Relaxed structures: P63/mmc Nd(0001) on Fddd RuGa2(010)

7 cells of Nd(0001) on 4 of RuGa2(010), with [1-540] along [100]; the film is strained by +2.5% and −3.4% in the plane and +0.4% along its normal. The learned potential PET-MAD placed the film on the substrate, for up to three pairs of terminations. DFT then relaxed up to 6 Å on each side of the interface, with the rest of the substrate held and the rest of the film rigid, and the same atoms of each slab alone.

The interface (Ga88Nd28Ru44), relaxed in r2SCAN+rVV10:
160
Lattice="9.4283 0 0 4.7142 8.6683 0 0 0 46.08" pbc="T T F"
Ga 2.378 4.318 6.971
Ga 7.092 4.318 6.971
Ga 4.735 8.652 6.971
Ga 9.45 8.652 6.971
Ru 1.189 2.159 7.715
Ru 5.903 2.159 7.715
Ru 3.546 6.493 7.715
Ru 8.26 6.493 7.715
Ga 4.732 4.331 8.153
Ga 9.446 4.331 8.153
Ga 7.089 8.665 8.153
Ga 11.803 8.665 8.153
Ga 3.542 2.168 8.808
Ga 8.257 2.168 8.808
Ga 5.9 6.502 8.808
Ga 10.614 6.502 8.808
Ru 2.36 4.332 9.672
Ru 7.074 4.332 9.672
Ru 4.718 8.666 9.672
Ru 9.432 8.666 9.672
Ga 1.183 2.163 10.235
Ga 5.897 2.163 10.235
Ga 3.54 6.497 10.235
Ga 8.254 6.497 10.235
Ga 4.716 4.331 10.968
Ga 9.43 4.331 10.968
Ga 7.073 8.665 10.968
Ga 11.787 8.665 10.968
Ru 3.538 2.166 11.663
Ru 8.252 2.166 11.663
Ru 5.895 6.5 11.663
Ru 10.609 6.5 11.663
Ga 0 0 12.277
Ga 4.714 0 12.277
Ga 2.357 4.334 12.277
Ga 7.071 4.334 12.277
Ga 1.179 2.167 12.998
Ga 5.893 2.167 12.998
Ga 3.536 6.501 12.998
Ga 8.25 6.501 12.998
Ru 2.357 0 13.657
Ru 7.071 0 13.657
Ru 4.714 4.334 13.657
Ru 9.428 4.334 13.657
Ga 3.536 2.167 14.317
Ga 8.25 2.167 14.317
Ga 5.893 6.501 14.317
Ga 10.607 6.501 14.317
Ga 0 0 15.037
Ga 4.714 0 15.037
Ga 2.357 4.334 15.037
Ga 7.071 4.334 15.037
Ru 1.179 2.167 15.697
Ru 5.893 2.167 15.697
Ru 3.536 6.501 15.697
Ru 8.25 6.501 15.697
Ga 2.357 0 16.356
Ga 7.071 0 16.356
Ga 4.714 4.334 16.356
Ga 9.428 4.334 16.356
Ga 3.536 2.167 17.076
Ga 8.25 2.167 17.076
Ga 5.893 6.501 17.076
Ga 10.607 6.501 17.076
Ru 0 0 17.736
Ru 4.714 0 17.736
Ru 2.357 4.334 17.736
Ru 7.071 4.334 17.736
Ga 1.179 2.167 18.395
Ga 5.893 2.167 18.395
Ga 3.536 6.501 18.395
Ga 8.25 6.501 18.395
Ga 2.357 0 19.116
Ga 7.071 0 19.116
Ga 4.714 4.334 19.116
Ga 9.428 4.334 19.116
Ru 3.536 2.167 19.775
Ru 8.25 2.167 19.775
Ru 5.893 6.501 19.775
Ru 10.607 6.501 19.775
Ga 0 0 20.435
Ga 4.714 0 20.435
Ga 2.357 4.334 20.435
Ga 7.071 4.334 20.435
Ga 1.179 2.167 21.155
Ga 5.893 2.167 21.155
Ga 3.536 6.501 21.155
Ga 8.25 6.501 21.155
Ru 2.357 0 21.815
Ru 7.071 0 21.815
Ru 4.714 4.334 21.815
Ru 9.428 4.334 21.815
Ga 3.536 2.167 22.474
Ga 8.25 2.167 22.474
Ga 5.893 6.501 22.474
Ga 10.607 6.501 22.474
Ga 0 0 23.195
Ga 4.714 0 23.195
Ga 2.357 4.334 23.195
Ga 7.071 4.334 23.195
Ru 5.887 2.18 23.874
Ru 10.605 2.171 23.86
Ru 3.545 6.493 23.871
Ru 8.249 6.495 23.855
Ga 2.361 -0.001 24.48
Ga 9.426 4.335 24.498
Ga 11.776 8.662 24.483
Ga 4.718 4.338 24.589
Ga 3.533 2.167 25.227
Ga 8.225 2.167 25.16
Ga 5.922 6.498 25.238
Ga 10.607 6.497 25.187
Ru 7.082 4.344 25.924
Ru 11.782 4.339 25.887
Ru 4.716 8.661 25.854
Ru 9.42 8.659 25.876
Ga 3.607 6.468 26.647
Ga 5.812 2.198 26.735
Ga 10.595 2.18 26.659
Ga 8.247 6.516 26.714
Ga 2.308 0.009 27.182
Ga 9.407 4.354 27.192
Ga 11.757 8.654 27.16
Ga 4.695 4.339 27.596
Ru 8.21 2.15 27.745
Ru 10.67 6.519 27.822
Ru 3.489 2.135 27.909
Ru 5.929 6.526 28.01
Ga 9.421 0.097 28.409
Ga 11.609 4.235 28.455
Ga 7.14 4.289 28.505
Ga 9.194 8.525 28.485
Nd 12.742 6.572 29.933
Nd 6.524 1.299 30.023
Nd 9.669 2.67 30.185
Nd 9.263 6.096 30.282
Nd 6.736 8.283 30.527
Nd 3.586 2.852 30.727
Nd 6.081 4.973 31.118
Nd 5.336 0.053 33.331
Nd 11.048 5.01 33.25
Nd 13.599 7.676 33.308
Nd 8.077 2.645 33.378
Nd 2.035 1.426 33.711
Nd 7.631 6.335 33.705
Nd 4.825 3.766 33.929
Nd 9.094 0.844 36.53
Nd 5.727 2.083 36.53
Nd 2.36 3.321 36.53
Nd 8.421 4.559 36.53
Nd 5.054 5.798 36.53
Nd 11.115 7.036 36.53
Nd 7.747 8.274 36.53
Nd 1.539 1.202 39.286
Nd 7.6 2.44 39.286
Nd 4.233 3.678 39.286
Nd 10.294 4.917 39.286
Nd 6.927 6.155 39.286
Nd 12.988 7.393 39.286
Nd 9.62 8.632 39.286

The strained slab of P63/mmc Nd(0001) alone (Nd28), relaxed in r2SCAN+rVV10:
28
Lattice="9.4283 0 0 4.7142 8.6683 0 0 0 22.4" pbc="T T F"
Nd 10.239 7.005 6.95
Nd 6.87 8.238 6.921
Nd 8.222 0.796 6.958
Nd 4.855 2.023 6.954
Nd 10.918 3.278 6.955
Nd 7.55 4.516 6.953
Nd 4.181 5.764 6.98
Nd 5.481 4.003 9.746
Nd 8.171 6.49 9.737
Nd 6.16 0.291 9.761
Nd 2.795 1.533 9.751
Nd 8.856 2.776 9.752
Nd 11.533 5.252 9.75
Nd 4.812 7.719 9.768
Nd 9.262 0.925 12.768
Nd 5.895 2.163 12.768
Nd 2.528 3.402 12.768
Nd 8.589 4.64 12.768
Nd 5.222 5.878 12.768
Nd 11.283 7.117 12.768
Nd 7.916 8.355 12.768
Nd 5.074 0.044 15.525
Nd 1.707 1.282 15.525
Nd 7.768 2.521 15.525
Nd 4.401 3.759 15.525
Nd 10.462 4.997 15.525
Nd 7.095 6.236 15.525
Nd 13.156 7.474 15.525
